Relaxed structures: amorphous SiO2/HfO2 with an oxide layer of 50% Al and 50% Te

Each slab has the added oxide between SiO2 below and HfO2 above. Learned potentials melted, quenched and relaxed it. DFT then relaxed only its middle, for up to 12 steps.

A slab (Al4Hf24O110Si24Te4), relaxed in r2SCAN:
166
Lattice="10.5 0 0 0 10.5 0 0 0 30" pbc="T T F"
O 6.931 1.698 5.495
O 6.355 4.455 5.725
O 7.755 9.486 5.719
O 8.863 3.273 5.844
O 6.727 7.056 5.994
Si 7.271 3.165 6.139
O 9.401 7.14 6.082
Si 6.895 0.259 6.297
O 0.881 2.665 6.332
O 5.298 10.439 6.299
O 4.234 6.1 6.409
Si 8.002 7.991 6.381
Si 5.842 5.8 6.54
O 1.516 6.285 6.548
O 3.029 1.208 6.917
O 3.01 3.944 6.939
Si 10.006 3.238 6.981
Si 2.876 5.554 7.133
Si 10.464 6.344 7.088
Si 2.219 2.569 7.251
O 10.113 4.796 7.427
Si 4.367 0.51 7.502
O 7.133 3.147 7.752
O 7.339 0.576 7.855
O 8.03 8.326 7.966
O 6.109 5.636 8.127
O 9.803 2.257 8.3
O 5.075 1.674 8.405
O 10.271 7.116 8.512
O 4.183 9.731 8.464
Si 6.678 1.872 8.622
O 2.779 5.827 8.733
O 1.797 2.549 8.831
Si 8.895 7.682 9.17
Si 0.375 2.755 9.563
Si 6.267 6.315 9.584
O 5.383 7.674 9.62
O 7.854 6.602 9.831
Si 4.394 8.917 9.81
O 0.664 4.359 9.958
Si 2.081 5.188 10.088
O 7.005 1.925 10.169
O 9.314 8.866 10.189
O 2.939 8.568 10.356
O 3.242 4.272 10.79
O 5.712 5.347 10.755
O 0.222 1.95 10.948
O 5.104 9.945 10.903
O 1.765 6.39 11.105
Si 4.607 4.531 11.649
Si 2.193 7.865 11.608
Si 6.663 2.266 11.699
Si 9.741 8.806 11.755
O 5.264 3.047 11.891
O 0.844 8.677 11.918
O 7.919 3.182 12.128
O 9.039 7.417 12.22
O 6.594 0.876 12.59
O 6.696 8.451 12.629
Te 1.297 2.368 12.734
Te 5.463 9.826 12.742
O 9.246 10 12.69
O 3.243 7.842 12.846
O 4.276 5.254 13.037
O 9.854 4.717 13.156
O 1.278 0.619 13.383
Si 8.829 3.478 13.416
O 9.941 2.237 13.517
Te 7.774 6.796 13.505
Al 10.047 0.421 13.88
Al 3.263 6.401 13.904
O 1.529 6.069 13.986
Si 0.034 5.669 14.338
O 1.922 3.083 14.51
O 9.382 6.821 14.608
O 7.905 3.624 14.671
O 6.887 7.318 15.134
O 9.373 0.328 15.462
O 4.019 6.708 15.522
O 10.42 4.769 15.698
Te 7.003 10.129 15.831
O 6.476 1.425 15.892
Si 2.077 2.692 16.071
Al 7.289 3.001 16.193
O 3.42 1.853 16.322
Hf 5.916 6.193 16.548
O 6.208 4.32 16.638
O 0.766 1.991 16.721
O 1.353 6.633 16.748
O 5.37 9.642 16.663
Al 9.661 1.248 16.937
Si 0.75 5.18 17.014
O 1.988 4.034 17.123
O 8.558 2.524 17.233
Hf 3.064 7.519 17.196
O 2.808 9.428 17.184
O 7.97 9.711 17.403
Hf 4.032 0.445 17.605
O 4.666 6.597 18.116
O 7.217 6.697 18.063
O 10.408 4.911 18.386
O 10.126 0.878 18.625
O 2.498 1.409 18.808
O 5.746 1.369 18.806
Hf 0.892 2.747 18.888
O 10.008 7.725 18.931
Hf 8.097 8.346 18.906
O 2.236 7.083 19.085
O 4.138 9.936 19.57
Si 0.884 7.762 19.748
O 6.213 8.45 19.756
O 7.259 4.482 19.887
Hf 5.967 6.319 19.883
O 1.91 3.931 20.031
O 4.629 4.543 19.989
Hf 5.849 2.944 20.101
O 9.639 3.167 20.057
Hf 9.193 5.11 20.123
O 8.106 9.98 20.136
O 1.24 9.229 20.283
Hf 6.012 10.401 20.337
Hf 2.529 0.251 20.424
Hf 9.343 1.074 20.394
Hf 2.823 5.567 20.424
O 7.953 6.777 20.689
O 0.84 1.48 20.874
O 7.428 1.762 20.882
O 0.736 6.574 20.888
O 4.314 6.888 20.949
O 4.441 1.601 20.966
O 2.529 0.301 22.52
O 6.032 0.302 22.52
O 9.527 0.295 22.517
O 2.523 5.55 22.518
O 9.532 5.545 22.516
O 6.03 5.552 22.515
O 2.53 2.826 22.709
O 6.029 2.828 22.706
O 9.529 2.821 22.712
O 2.529 8.076 22.709
O 6.029 8.078 22.707
O 9.531 8.073 22.709
Hf 0.779 1.707 23.001
Hf 4.279 1.711 23.001
Hf 7.778 1.708 23.002
Hf 0.778 6.956 23.002
Hf 4.277 6.962 22.998
Hf 7.778 6.96 22.997
Hf 2.529 4.294 24.1
Hf 6.029 4.295 24.097
Hf 9.529 4.293 24.1
Hf 2.529 9.543 24.102
Hf 6.03 9.544 24.1
Hf 9.529 9.542 24.1
O 0.777 0.333 24.472
O 4.279 0.336 24.472
O 7.779 0.335 24.476
O 0.78 3.142 24.527
O 4.28 3.145 24.526
O 7.776 3.145 24.527
O 0.776 5.584 24.477
O 4.277 5.586 24.468
O 7.778 5.586 24.468
O 0.78 8.392 24.528
O 4.28 8.394 24.528
O 7.778 8.393 24.523

A slab (Al4Hf24O110Si24Te4), relaxed in r2SCAN:
166
Lattice="10.5 0 0 0 10.5 0 0 0 30" pbc="T T F"
O 0.493 5.216 5.473
O 2.573 7.153 5.66
O 10.473 7.84 5.915
O 10.097 2.412 6.076
Si 1.056 6.641 6.098
O 5.292 7.533 6.18
O 3.752 9.564 6.213
O 7.954 8.522 6.326
Si 0.107 3.94 6.465
O 7.368 5.939 6.54
Si 3.743 7.962 6.513
O 5.491 1.182 6.679
Si 6.806 7.455 6.796
O 10.063 10.273 6.803
Si 9.496 8.738 6.868
O 2.925 1.389 6.951
Si 4.159 0.345 7.105
O 8.011 1.134 7.213
Si 9.605 1.288 7.184
O 1.523 3.655 7.169
O 6.892 3.44 7.333
O 9.396 4.462 7.402
Si 6.64 1.864 7.61
Si 7.82 4.749 7.566
O 1.114 6.364 7.69
Si 2.595 2.684 7.842
O 3.295 7.754 8.077
O 3.906 3.559 8.161
O 6.683 7.696 8.408
O 9.544 8.254 8.429
O 5.128 5.672 8.629
O 4.412 10.347 8.641
O 10.08 1.79 8.678
Si 2.109 6.927 8.822
O 7.615 5.301 9.084
O 6.284 1.548 9.175
O 2.072 2.208 9.278
Si 4.027 4.717 9.282
Si 6.416 6.373 9.292
O 2.7 5.609 9.559
O 1.241 7.892 9.809
Si 5.235 0.509 9.866
Si 0.558 2.235 9.883
Si 10.101 7.725 9.869
O 9.927 6.154 10.205
O 10.48 3.634 10.456
O 4.569 4.232 10.718
O 4.341 1.449 10.818
O 5.785 9.807 10.832
O 6.435 6.619 10.87
O 9.269 8.48 11.045
O 0.692 1.209 11.114
Si 9.921 4.926 11.256
O 8.351 4.721 11.733
Si 7.158 5.784 12.089
Si 4.48 4.442 12.325
Si 4.275 1.508 12.428
O 0.4 5.257 12.533
Si 5.954 9.732 12.461
Si 1.329 1.426 12.594
Si 8.659 8.317 12.561
O 3.079 5.166 12.69
O 2.852 0.856 12.807
O 5.878 5.114 12.835
O 7.503 9.451 12.787
O 1.476 2.992 12.929
O 7.896 6.931 12.928
O 5.544 0.695 13.025
O 4.438 2.987 13.019
O 4.897 8.704 13.231
Si 1.669 4.554 13.311
O 0.374 0.612 13.551
O 9.861 8.387 13.59
O 2.166 9.038 14.195
Al 0.431 9.532 14.198
O 1.813 4.722 14.903
Te 3.86 8.684 14.885
Te 7.659 2.382 15.42
O 4.539 10.305 15.525
O 9.531 2.68 15.594
O 10.36 9.99 15.833
O 7.255 4.124 16.025
O 9.827 5.3 16.01
Te 1.544 0.732 16.289
O 4.39 5.116 16.344
O 5.55 2.336 16.385
Te 10.165 6.966 16.745
Al 5.646 4.048 16.839
Hf 2.494 4.904 16.793
Al 4.67 0.936 16.893
Al 9.884 3.801 16.908
O 2.283 9.598 16.897
O 7.901 1.396 17.053
O 3.066 1.618 17.204
O 1.48 6.595 17.247
O 7.709 8.994 17.161
O 1.033 3.578 17.527
Hf 9.162 10.219 17.494
O 0.598 0.878 17.974
O 9.319 6.336 18.342
O 5.335 0.318 18.429
O 8.953 3.617 18.424
O 10.296 8.673 18.38
O 3.35 3.936 18.496
O 6.184 4.196 18.591
O 5.769 7.335 18.687
Hf 6.702 9.175 18.898
Hf 2.069 2.395 19.042
Hf 1.683 9.351 18.966
O 8.113 0.217 19.218
Hf 7.536 2.201 19.177
Hf 7.304 6.01 19.206
O 3.179 8.235 19.246
O 2.658 0.442 19.607
O 7.959 7.966 19.88
Hf 4.562 4.138 20.179
Hf 9.852 4.071 20.332
Hf 4.468 7.308 20.346
Hf 9.904 7.42 20.293
Hf 4.508 0.689 20.357
O 5.933 2.183 20.512
O 3.483 2.476 20.544
O 0.804 2.679 20.509
O 3.428 5.692 20.46
O 8.546 5.636 20.643
O 8.513 2.628 20.708
O 0.563 5.803 20.672
O 5.958 5.75 20.732
O 0.745 8.959 20.716
O 5.549 9.339 20.676
O 4.733 0.538 22.401
O 9.984 0.535 22.397
O 4.733 4.042 22.403
O 9.985 4.036 22.393
O 4.733 7.538 22.404
O 9.982 7.535 22.394
O 2.013 0.534 22.6
O 7.263 0.534 22.587
O 2.014 4.033 22.597
O 7.263 4.034 22.588
O 2.013 7.536 22.599
O 7.26 7.532 22.595
Hf 0.9 2.284 22.882
Hf 6.148 2.284 22.878
Hf 0.901 5.784 22.879
Hf 6.146 5.782 22.886
Hf 0.9 9.283 22.882
Hf 6.148 9.284 22.881
Hf 3.487 0.534 23.988
Hf 8.734 0.532 23.979
Hf 3.486 4.034 23.989
Hf 8.736 4.031 23.978
Hf 3.486 7.534 23.99
Hf 8.737 7.531 23.98
O 10.032 5.781 24.35
O 2.341 2.284 24.414
O 4.783 2.287 24.355
O 7.59 2.282 24.402
O 10.031 2.287 24.353
O 2.34 5.785 24.41
O 4.783 5.785 24.365
O 7.591 5.78 24.408
O 2.342 9.285 24.413
O 4.785 9.287 24.359
O 7.591 9.285 24.403
O 10.033 9.28 24.353

A slab (Al4Hf24O110Si24Te4), relaxed in r2SCAN:
166
Lattice="10.5 0 0 0 10.5 0 0 0 29" pbc="T T F"
O 1.396 0.926 5.043
O 4.021 1.155 5.085
O 2.792 8.955 5.09
O 6.609 2.054 5.238
O 0.823 3.657 5.348
Si 2.76 0.124 5.503
O 9.337 1.757 5.49
O 4.261 6.503 5.54
O 4.731 3.863 5.613
Si 0.438 2.083 5.733
Si 5.057 2.26 5.771
O 1.676 6.366 5.938
Si 2.963 7.455 5.921
O 9.622 5.495 6.15
Si 7.914 2.068 6.244
Si 0.707 5.04 6.287
Si 5.08 5.308 6.338
O 6.716 5.609 6.351
O 8.079 3.522 6.948
Si 8.201 5.135 6.92
O 2.84 0.066 7.122
O 0.707 1.94 7.315
O 7.493 1.018 7.434
O 5.08 1.998 7.384
O 3.342 8.028 7.398
O 5.368 9.921 7.697
O 1.086 4.467 7.799
O 4.499 5.243 7.867
Si 3.788 9.513 7.891
Si 6.01 0.874 8.113
O 8.447 5.785 8.377
Si 0.792 3.009 8.518
O 9.884 3.5 9.228
O 3.427 9.519 9.438
Si 4.623 5.108 9.475
O 1.847 2.477 9.642
Si 9.284 4.997 9.596
O 5.849 1.07 9.681
O 10.499 5.939 10.118
O 5.23 3.901 10.159
O 4.021 6.364 10.3
O 1.16 8.254 10.352
O 8.25 1.544 10.614
Si 2.433 9.2 10.65
O 8.23 4.806 10.803
Si 6.81 0.804 10.914
O 9.043 7.904 10.931
Si 0.05 7.281 11.04
O 7.129 9.721 11.013
O 1.904 0.149 11.094
Si 1.767 1.742 11.1
O 0.256 2.025 11.602
Si 9.365 1.271 11.744
Si 4.037 7.024 11.827
O 3.35 8.489 11.767
Si 8.373 9.06 11.836
O 9.577 10.184 11.936
O 2.785 2.247 12.242
O 6.246 1.377 12.321
Si 8.32 4.715 12.406
O 5.53 7.15 12.386
O 0.355 7.026 12.607
O 7.078 3.823 12.899
O 3.156 6.191 12.901
O 9.797 4.383 12.989
O 8.71 1.788 13.145
O 8.211 6.169 13.184
Si 7.155 2.274 13.337
O 7.862 8.703 13.311
Al 9.991 5.989 13.688
Si 3.009 2.484 13.829
O 3.614 3.938 14
Hf 6.624 7.278 14.001
Si 3.432 5.498 14.335
Te 0.261 1.037 14.634
O 3.983 1.481 14.633
O 1.535 2.434 14.604
O 6.824 2.119 14.861
O 4.865 6.008 14.943
O 2.263 5.693 15.42
O 6.06 8.533 15.431
O 10.11 6.057 15.479
O 7.294 5.917 15.621
Al 5.336 2.011 15.662
O 1.258 10.326 15.686
O 9.645 1.85 15.887
O 4.94 3.435 16.538
O 5.563 0.483 16.577
Al 0.99 5.535 16.566
Te 3.817 10.143 16.638
O 8.607 8.224 16.658
Hf 5.532 5.227 16.76
Te 8.551 6.328 16.96
Hf 6.791 9.148 17.128
Te 0.578 9.007 17.31
Al 9.194 1.411 17.495
O 0.607 4.149 17.596
O 7.796 0.418 17.804
O 2.407 9.037 17.79
O 4.796 8.956 17.828
O 0.116 0.406 17.921
O 7.181 4.353 17.861
O 4.098 5.933 17.934
O 0.715 6.72 17.911
O 6.787 6.883 17.936
O 3.539 0.789 18.184
O 9.166 2.347 19.015
O 0.31 8.911 19.264
O 7.053 9.012 19.255
Hf 0.343 3.676 19.425
O 3.786 3.648 19.591
Hf 7.325 3.733 19.631
Hf 3.736 8.946 19.632
O 6.096 2.149 19.707
Hf 7.18 0.4 19.807
O 1.531 2.129 19.831
Hf 3.779 5.691 19.789
Hf 0.404 0.4 19.941
Hf 3.794 1.79 19.885
Hf 0.477 6.965 19.929
O 8.985 7.135 19.979
Hf 7.006 7.151 19.98
O 2.473 7.453 20.046
O 5.008 7.516 20.166
O 1.637 5.073 20.284
O 5.91 5.097 20.33
O 9.119 4.511 20.387
O 5.205 10.353 20.427
O 2.258 10.239 20.478
O 9.015 10.458 20.522
O 0.267 1.045 22.066
O 3.777 1.045 22.068
O 7.267 1.046 22.069
O 0.271 6.296 22.066
O 3.775 6.294 22.067
O 7.269 6.296 22.067
O 0.271 3.765 22.255
O 3.773 3.764 22.257
O 7.276 3.766 22.259
O 0.267 9.017 22.27
O 3.771 9.016 22.267
O 7.265 9.015 22.268
Hf 2.023 4.879 22.544
Hf 5.524 4.882 22.544
Hf 9.023 4.88 22.546
Hf 2.019 10.127 22.551
Hf 5.519 10.132 22.556
Hf 9.016 10.128 22.553
Hf 0.269 2.293 23.649
Hf 3.771 2.293 23.651
Hf 7.271 2.294 23.653
Hf 0.268 7.539 23.656
Hf 3.769 7.54 23.656
Hf 7.266 7.54 23.657
O 2.019 0.993 24.023
O 5.52 0.997 24.032
O 9.017 0.994 24.025
O 2.019 6.24 24.022
O 5.52 6.242 24.026
O 9.02 6.242 24.024
O 2.02 3.435 24.069
O 5.522 3.44 24.07
O 9.024 3.438 24.075
O 2.019 8.683 24.078
O 5.516 8.687 24.085
O 9.015 8.684 24.08

A slab (Al4Hf24O110Si24Te4), relaxed in r2SCAN:
166
Lattice="10.5 0 0 0 10.5 0 0 0 29" pbc="T T F"
O 1.267 0.123 5.113
O 0.49 7.967 5.218
O 6.557 0.323 5.308
O 2.345 2.781 5.285
O 3.813 0.568 5.425
O 9.202 10.196 5.354
O 9.549 5.747 5.606
Si 2.338 1.19 5.743
O 5.148 8.707 5.714
Si 0.176 9.542 5.686
O 1.743 5.409 5.771
O 7.135 4.186 5.931
O 4.388 4.452 5.999
Si 0.481 6.482 6.004
O 7.004 6.656 6.027
Si 5.132 10.328 5.971
Si 2.765 4.144 6.141
Si 7.849 10.387 6.239
Si 8.097 5.47 6.307
Si 6.256 7.944 6.646
Si 5.749 4.013 6.822
O 7.51 8.94 6.91
O 1.971 1.234 7.326
O 0.181 9.492 7.3
O 5.652 2.505 7.376
O 7.8 0.941 7.5
O 5.297 0.058 7.596
O 0.517 6.892 7.578
O 2.685 3.723 7.711
O 8.501 5.274 7.882
O 5.387 7.601 7.976
Si 6.307 1.23 8.148
O 5.978 4.854 8.212
Si 0.326 8.301 8.368
Si 2.272 2.344 8.456
O 0.809 2.704 9.028
Si 7.344 5.258 8.996
O 9.597 8.082 9.427
O 1.499 8.905 9.353
O 3.26 1.764 9.607
O 7.168 6.731 9.596
Si 5.74 7.482 9.582
O 6.298 1.462 9.712
O 8.811 1.942 9.732
Si 10.341 2.142 10.159
O 7.715 4.35 10.249
O 6.034 8.859 10.398
O 4.715 6.575 10.49
O 0.336 0.646 10.556
Si 7.582 1.536 10.687
Si 1.177 9.766 10.713
Si 9.646 7.746 11.032
Si 3.242 1.281 11.181
O 10.255 3.348 11.229
O 10.101 6.193 11.229
O 7.901 0.075 11.258
O 2.581 10.275 11.341
Si 7.077 9.24 11.603
O 0.318 8.733 11.651
Si 7.408 4.159 11.836
O 3.459 4.658 11.844
O 8.227 8.086 11.763
O 4.683 1.175 11.884
O 2.248 2.364 11.907
O 7.337 2.543 11.929
Si 4.662 5.727 11.891
Si 10.157 4.757 12.005
O 6.066 4.967 12.195
Si 2.407 3.771 12.716
O 8.679 4.679 12.728
O 1.046 4.701 12.85
O 6.252 9.561 12.973
O 4.406 6.721 13.158
Te 5.069 0.429 13.756
O 5.725 2.16 14.122
O 2.871 3.38 14.188
Te 3.067 7.548 14.252
O 4.275 8.502 15.262
O 6.247 0.121 15.431
O 10.46 4.045 15.421
O 2.601 6.175 15.418
O 0.333 7.502 15.375
O 8.27 8.785 15.474
O 6.407 6.767 15.686
O 1.117 1.551 15.915
Te 9.948 2.365 15.985
Hf 2.886 2.777 16.049
Te 9.998 9.048 15.996
Hf 6.013 2.232 16.169
O 7.531 3.757 16.239
Hf 6.249 8.67 16.191
Al 7.365 5.534 16.317
Hf 0.778 5.703 16.398
O 3.995 1.085 16.459
O 4.669 3.551 16.549
O 9.036 5.913 16.9
O 2.008 4.164 17.153
O 4.985 9.355 17.719
O 9.911 8.528 17.821
O 9.922 2.71 17.898
O 6.894 2.077 18.035
O 7.252 8.463 17.997
Hf 3.399 0.074 18.141
O 6.878 5.483 18.162
O 1.122 6.326 18.208
O 2.263 8.856 18.265
O 2.507 2.055 18.387
Hf 8.187 3.831 18.412
O 3.664 5.614 18.626
Al 2.962 3.956 18.748
Hf 8.577 7.022 18.668
Al 2.904 7.204 18.839
O 10.165 0.332 19.285
O 9.464 5.042 19.364
Hf 6.003 9.076 19.543
O 4.614 0.399 19.634
Hf 0.861 1.858 19.612
O 4.579 3.603 19.602
O 4.573 7.545 19.641
Hf 0.591 9.082 19.61
Hf 5.44 5.636 19.674
Hf 5.874 1.959 19.77
Al 0.528 5.829 19.939
O 1.628 3.977 20.014
O 1.985 0.233 20.131
O 7.183 3.667 20.136
O 9.91 7.441 20.067
O 7.075 0.262 20.187
O 7.079 7.214 20.152
O 1.879 7.224 20.268
O 0.694 2.049 21.791
O 5.94 2.054 21.797
O 5.937 5.548 21.782
O 0.685 5.553 21.795
O 0.687 9.043 21.797
O 5.94 9.044 21.79
O 3.218 2.047 21.99
O 8.466 2.051 21.985
O 3.211 5.548 21.983
O 8.464 5.551 21.994
O 3.215 9.046 21.985
O 8.465 9.052 21.998
Hf 2.103 0.297 22.276
Hf 7.353 0.301 22.28
Hf 2.101 3.798 22.274
Hf 7.35 3.801 22.275
Hf 2.097 7.298 22.279
Hf 7.352 7.3 22.275
Hf 4.686 2.048 23.379
Hf 9.937 2.05 23.374
Hf 4.688 5.547 23.366
Hf 9.935 5.55 23.382
Hf 4.686 9.045 23.372
Hf 9.938 9.049 23.384
O 0.731 0.3 23.747
O 5.979 0.297 23.748
O 0.73 3.801 23.747
O 5.98 3.805 23.747
O 5.979 7.294 23.743
O 3.54 0.296 23.803
O 8.791 0.306 23.808
O 3.539 3.799 23.8
O 8.789 3.798 23.804
O 0.729 7.3 23.757
O 3.539 7.298 23.799
O 8.788 7.301 23.809

A slab (Al4Hf24O110Si24Te4), relaxed in r2SCAN:
166
Lattice="10.5 0 0 0 10.5 0 0 0 30" pbc="T T F"
O 7.506 3.908 5.448
O 5.923 6.235 5.638
O 10.264 2.8 5.726
Si 8.931 3.667 6.234
Si 6.281 4.722 6.209
O 4.933 3.802 6.281
O 3.517 6.931 6.267
O 5.306 8.948 6.28
O 1.143 0.468 6.356
O 2.437 2.69 6.362
O 9.44 5.187 6.544
Si 5.055 7.336 6.503
O 4.754 1.205 6.573
Si 0.943 2.064 6.641
O 1.452 8.335 6.762
Si 3.985 2.627 6.91
O 1.377 5.684 7.087
Si 4.836 10.209 7.238
Si 2.263 7.018 7.27
Si 1.723 9.815 7.34
O 8.547 2.899 7.617
O 6.855 5.044 7.699
O 3.308 9.922 7.666
Si 10.419 5.594 7.765
O 5.298 7.05 8.091
O 0.447 2.175 8.21
O 3.798 2.827 8.515
O 10.167 6.987 8.542
O 5.816 10.239 8.544
Si 6.586 6.3 8.683
O 7.691 7.498 8.748
Si 9.658 3 8.796
O 1.031 9.946 8.762
O 10.247 4.505 8.948
O 2.628 7.058 8.85
Si 9.059 7.468 9.622
Si 5.188 10.222 10.043
Si 3.799 2.444 10.088
O 6.179 5.676 10.081
O 4.343 8.859 10.147
O 4.096 0.873 10.239
O 9.212 2.314 10.178
Si 3.091 7.843 10.215
O 9.61 8.864 10.201
Si 0.594 9.537 10.236
O 2.386 2.682 10.848
O 1.745 8.547 10.816
O 4.911 3.26 10.864
O 8.796 6.51 10.908
O 0.427 0.373 11.108
O 6.387 10.39 11.11
Al 5.756 4.606 11.332
O 3.717 6.822 11.315
Si 9.863 1.54 11.46
O 8.645 0.818 12.248
O 7.322 4.619 12.181
Si 7.84 6.183 12.168
O 6.479 7.119 12.202
O 0.251 2.623 12.294
Si 1.879 2.712 12.386
Si 7.068 0.47 12.463
Si 4.853 7.002 12.478
O 6.434 1.967 12.802
O 4.778 5.344 12.903
O 2.392 4.083 13.075
O 2.414 1.49 13.33
O 8.715 6.37 13.523
O 4.527 8.175 13.49
O 6.847 9.942 13.663
Si 3.456 4.911 13.967
O 8.858 3.155 14.108
Te 6.909 3.258 14.127
O 2.097 9.435 14.095
Si 1.811 0.454 14.43
O 0.145 0.719 14.392
O 2.877 6.31 14.435
Al 5.735 8.89 14.524
Te 9.149 7.77 14.786
Al 2.151 7.85 14.858
O 0.458 7.371 14.955
O 4.123 4.015 15.128
O 7.008 1.849 15.401
Te 9.565 1.897 15.413
O 6.588 7.659 15.385
O 4.964 9.997 15.734
O 2.271 0.802 15.985
O 0.448 3.027 15.989
O 6.587 4.795 16.314
O 8.853 6.711 16.285
O 8.393 10.036 16.418
O 2.635 8.278 16.54
Al 7.102 6.471 16.564
Hf 6.4 0.473 16.788
Hf 4.97 3.871 17.002
Hf 3.455 9.873 17.245
O 5.331 2.001 17.398
Hf 1.582 2.373 17.529
O 2.898 3.806 17.731
Si 8.955 10.161 17.912
O 10.069 0.842 18.162
O 6.836 6.818 18.248
O 5.293 9.818 18.221
Te 0.889 7.137 18.27
O 2.653 0.931 18.37
O 10.362 5.593 18.52
O 7.558 0.224 18.612
O 9.541 8.868 18.708
O 5.122 4.766 18.802
O 2.621 6.419 18.871
O 0.735 2.886 19.326
O 2.943 9.202 19.373
Hf 3.253 4.406 19.726
Hf 6.394 6.246 19.996
Hf 6.308 9.622 19.95
Hf 9.938 1.409 20.189
O 3.608 2.616 20.209
Hf 10.007 4.548 20.212
O 0.787 7.66 20.151
O 5.143 7.947 20.207
Hf 3.022 0.753 20.314
O 8.849 2.953 20.325
Hf 3.211 7.566 20.451
O 7.622 8.057 20.468
Hf 9.466 8.506 20.732
O 8.27 5.527 20.763
O 4.836 0.099 20.893
O 1.096 0.314 20.888
O 1.36 5.028 20.881
O 4.421 5.677 20.891
O 8.59 10.405 20.857
O 2.959 1.562 22.504
O 6.46 1.566 22.504
O 9.96 1.561 22.505
O 2.958 6.809 22.488
O 6.456 6.813 22.487
O 9.962 6.81 22.491
O 2.959 4.28 22.688
O 6.461 4.285 22.691
O 9.963 4.28 22.686
O 2.958 9.535 22.695
O 6.46 9.538 22.698
O 9.958 9.534 22.695
Hf 1.209 0.149 22.987
Hf 4.709 0.149 22.986
Hf 8.21 0.15 22.988
Hf 1.211 5.397 22.97
Hf 4.709 5.396 22.969
Hf 8.213 5.396 22.967
Hf 2.96 2.812 24.086
Hf 6.461 2.814 24.086
Hf 9.962 2.814 24.085
Hf 2.958 8.055 24.077
Hf 6.459 8.056 24.077
Hf 9.959 8.058 24.078
O 1.212 6.76 24.447
O 4.708 6.759 24.445
O 8.208 6.762 24.441
O 1.213 1.515 24.462
O 4.711 1.514 24.461
O 8.211 1.517 24.463
O 1.21 3.959 24.504
O 4.709 3.957 24.502
O 8.213 3.959 24.501
O 1.207 9.202 24.508
O 4.707 9.2 24.506
O 8.21 9.202 24.51
